Relaxed crystal structures

Ti7W6O30 (P3), relaxed in r2SCAN:
{"group": "P3", "cell": {"a": 5.156, "c": 23.001}, "sites": [["Ti", "1a", 0, 0, 0], ["Ti", "1a", 0, 0, 0.1227], ["Ti", "1a", 0, 0, 0.3193], ["Ti", "1a", 0, 0, 0.7295], ["Ti", "1b", "1/3", "2/3", 0.0305], ["Ti", "1b", "1/3", "2/3", 0.294], ["Ti", "1b", "1/3", "2/3", 0.7052], ["W", "1a", 0, 0, 0.6043], ["W", "1b", "1/3", "2/3", 0.4197], ["W", "1b", "1/3", "2/3", 0.9031], ["W", "1c", "2/3", "1/3", 0.2085], ["W", "1c", "2/3", "1/3", 0.512], ["W", "1c", "2/3", "1/3", 0.8125], ["O", "3d", 0.0005, 0.4248, 0.4627], ["O", "3d", 0.0647, 0.3101, 0.0648], ["O", "3d", 0.0778, 0.3176, 0.6662], ["O", "3d", 0.0881, 0.7336, 0.9626], ["O", "3d", 0.0951, 0.7461, 0.3586], ["O", "3d", 0.3329, 0.2422, 0.5618], ["O", "3d", 0.3405, 0.2763, 0.1681], ["O", "3d", 0.3434, 0.3293, 0.7615], ["O", "3d", 0.3524, 0.0142, 0.2642], ["O", "3d", 0.4107, 0.0032, 0.8597]]}

NdFeAl4 (Pmma), relaxed in r2SCAN:
{"group": "Pmma", "cell": {"a": 7.669, "b": 4.07, "c": 6.885}, "sites": [["Nd", "2e", 0.25, 0, 0.3764], ["Fe", "2e", 0.25, 0, 0.8114], ["Al", "2a", 0, 0, 0], ["Al", "2f", 0.25, 0.5, 0.0374], ["Al", "4j", 0.0713, 0.5, 0.6999]]}

CrSb2 (Pnnm), relaxed in r2SCAN:
{"group": "Pnnm", "cell": {"a": 6.086, "b": 6.952, "c": 3.323}, "sites": [["Cr", "2a", 0, 0, 0], ["Sb", "4g", 0.1766, 0.3649, 0]]}

Ti4Cu2O (Fd-3m), relaxed in r2SCAN:
{"group": "Fd-3m", "origin": 2, "cell": {"a": 11.39}, "sites": [["Ti", "16c", 0, 0, 0], ["Ti", "48f", 0.4417, 0.125, 0.125], ["Cu", "32e", 0.2089, 0.2089, 0.2089], ["O", "16d", 0.5, 0.5, 0.5]]}

Ti4Cu2O (Fd-3m), no spin, relaxed in r2SCAN:
{"group": "Fd-3m", "origin": 2, "cell": {"a": 11.384}, "sites": [["Ti", "16c", 0, 0, 0], ["Ti", "48f", 0.4454, 0.125, 0.125], ["Cu", "32e", 0.2078, 0.2078, 0.2078], ["O", "16d", 0.5, 0.5, 0.5]]}

NdFeAl4 (Pmma), no spin, relaxed in r2SCAN:
{"group": "Pmma", "cell": {"a": 7.635, "b": 4.048, "c": 6.871}, "sites": [["Nd", "2e", 0.25, 0, 0.3811], ["Fe", "2e", 0.25, 0, 0.8131], ["Al", "2a", 0, 0, 0], ["Al", "2f", 0.25, 0.5, 0.0368], ["Al", "4j", 0.0725, 0.5, 0.7018]]}
